Relaxed structures: P6222 NbSi2(0001) on P6422 TaSi2(0001)

1 cell of NbSi2(0001) on 1 of TaSi2(0001), with [2-1-10] along [11-20]; the film is strained by −0.4% and −0.4% in the plane and +0.3% along its normal. The learned potential PET-MAD placed the film on the substrate, for up to three pairs of terminations. DFT then relaxed up to 6 Å on each side of the interface, with the rest of the substrate held and the rest of the film rigid, and the same atoms of each slab alone.

The interface (6 Nb, 24 Si and 6 Ta atoms), relaxed in r2SCAN+rVV10:
36
Lattice="4.7672 0 0 -2.3836 4.1285 0 0 0 38.4" pbc="T T F"
Si 3.607 0.728 7.229
Si -1.228 3.403 7.229
Ta 1.193 2.064 7.337
Ta 2.383 0 9.43
Si -0.001 1.307 9.433
Si 2.387 2.818 9.433
Si 1.14 0.665 11.6
Ta -1.192 2.064 11.596
Si 1.243 3.466 11.598
Si 3.635 0.654 13.775
Ta 1.191 2.065 13.798
Si -1.252 3.476 13.775
Ta 2.384 0.001 15.976
Si -0.014 1.288 15.952
Si 2.397 2.841 15.952
Si 1.191 0.787 18.144
Ta -1.192 2.065 18.125
Si 1.193 3.342 18.144
Nb 0 0 20.295
Si 2.407 1.29 20.32
Si -0.023 2.84 20.32
Si 3.516 0.654 22.509
Nb 1.192 2.065 22.48
Si -1.133 3.475 22.509
Si 1.245 0.663 24.696
Nb -1.192 2.065 24.684
Si 1.139 3.466 24.696
Nb -0.001 0 26.889
Si 2.39 1.316 26.884
Si -0.006 2.814 26.885
Si 3.521 0.66 29.076
Nb 1.194 2.064 29.055
Si -1.131 3.468 29.074
Nb -1.188 2.063 31.204
Si 1.183 0.638 31.257
Si 1.217 3.491 31.264

The slab of P6422 TaSi2(0001) alone (12 Si and 6 Ta atoms), relaxed in r2SCAN+rVV10:
18
Lattice="4.7672 0 0 -2.3836 4.1285 0 0 0 24" pbc="T T F"
Si 3.607 0.728 6.539
Si -1.228 3.403 6.539
Ta 1.193 2.064 6.647
Ta 2.383 0 8.739
Si -0.001 1.307 8.743
Si 2.387 2.818 8.743
Si 1.14 0.665 10.91
Ta -1.192 2.064 10.906
Si 1.243 3.466 10.908
Si 3.631 0.667 13.097
Ta 1.191 2.065 13.094
Si -1.249 3.462 13.096
Si 0.001 1.289 15.306
Si 2.383 2.838 15.306
Ta 0 4.127 15.266
Ta -1.189 2.067 17.38
Si 1.248 0.735 17.549
Si 1.14 3.398 17.549

The strained slab of P6222 NbSi2(0001) alone (6 Nb and 12 Si atoms), relaxed in r2SCAN+rVV10:
18
Lattice="4.7672 0 0 -2.3836 4.1285 0 0 0 24" pbc="T T F"
Si 2.359 1.416 6.471
Si 0.024 2.699 6.471
Nb 2.383 4.122 6.557
Si 3.513 0.636 8.669
Nb 1.192 2.058 8.742
Si -1.131 3.48 8.669
Si 1.241 0.638 10.904
Nb 3.575 2.058 10.892
Si 1.142 3.478 10.904
Si 2.39 1.309 13.092
Si -0.006 2.808 13.093
Nb 2.383 4.122 13.096
Si 3.521 0.654 15.284
Nb 1.194 2.058 15.263
Si -1.131 3.462 15.282
Nb -1.188 2.057 17.412
Si 1.184 0.632 17.465
Si 1.217 3.485 17.471
